Relaxed structures: K2PdH6

In K2PdH6, a fraction x of the K atoms was replaced by Cs. Every composition used one cell of 9 atoms with 2 of these sites, and the atoms and the lattice relaxed.

K2PdH6 (Fm-3m), relaxed in WC (Quantum ESPRESSO):
{"group": "Fm-3m", "cell": {"a": 8.071}, "sites": [["H", "24e", 0, 0, 0.2023], ["K", "8c", 0.25, 0.25, 0.25], ["Pd", "4a", 0, 0, 0]]}

K2PdH6 (Fm-3m), relaxed in SCAN+rVV10 (VASP):
{"group": "Fm-3m", "cell": {"a": 8.033}, "sites": [["H", "24e", 0, 0, 0.202], ["K", "8c", 0.25, 0.25, 0.25], ["Pd", "4a", 0, 0, 0]]}

K2PdH6 (Fm-3m), relaxed in LAK (VASP):
{"group": "Fm-3m", "cell": {"a": 8.126}, "sites": [["H", "24e", 0, 0, 0.2025], ["K", "8c", 0.25, 0.25, 0.25], ["Pd", "4a", 0, 0, 0]]}

CsKPdH6 (F-43m), relaxed in PBEsol (VASP):
{"group": "F-43m", "cell": {"a": 8.553}, "sites": [["Cs", "4d", 0.25, 0.25, 0.75], ["H", "24f", 0, 0, 0.1906], ["K", "4c", 0.25, 0.25, 0.25], ["Pd", "4a", 0, 0, 0]]}

CsKPdH6 (F-43m), relaxed in r2SCAN (our DFT code):
{"group": "F-43m", "cell": {"a": 8.661}, "sites": [["Cs", "4d", 0.25, 0.25, 0.75], ["H", "24f", 0, 0, 0.1881], ["K", "4c", 0.25, 0.25, 0.25], ["Pd", "4a", 0, 0, 0]]}

CsKPdH6 (F-43m), relaxed in WC (Quantum ESPRESSO):
{"group": "F-43m", "cell": {"a": 8.56}, "sites": [["Cs", "4d", 0.25, 0.25, 0.75], ["H", "24f", 0, 0, 0.1908], ["K", "4c", 0.25, 0.25, 0.25], ["Pd", "4a", 0, 0, 0]]}

CsKPdH6 (F-43m), relaxed in SCAN+rVV10 (VASP):
{"group": "F-43m", "cell": {"a": 8.548}, "sites": [["Cs", "4c", 0.25, 0.25, 0.25], ["H", "24f", 0, 0, 0.1899], ["K", "4d", 0.25, 0.25, 0.75], ["Pd", "4a", 0, 0, 0]]}

CsKPdH6 (F-43m), relaxed in LAK (VASP):
{"group": "F-43m", "cell": {"a": 8.681}, "sites": [["Cs", "4c", 0.25, 0.25, 0.25], ["H", "24f", 0, 0, 0.1898], ["K", "4d", 0.25, 0.25, 0.75], ["Pd", "4a", 0, 0, 0]]}

Cs2PdH6 (Fm-3m), relaxed in SCAN+rVV10 (VASP):
{"group": "Fm-3m", "cell": {"a": 8.897}, "sites": [["Cs", "8c", 0.25, 0.25, 0.25], ["H", "24e", 0, 0, 0.1826], ["Pd", "4a", 0, 0, 0]]}

Cs2PdH6 (Fm-3m), relaxed in LAK (VASP):
{"group": "Fm-3m", "cell": {"a": 9.02}, "sites": [["Cs", "8c", 0.25, 0.25, 0.25], ["H", "24e", 0, 0, 0.1828], ["Pd", "4a", 0, 0, 0]]}
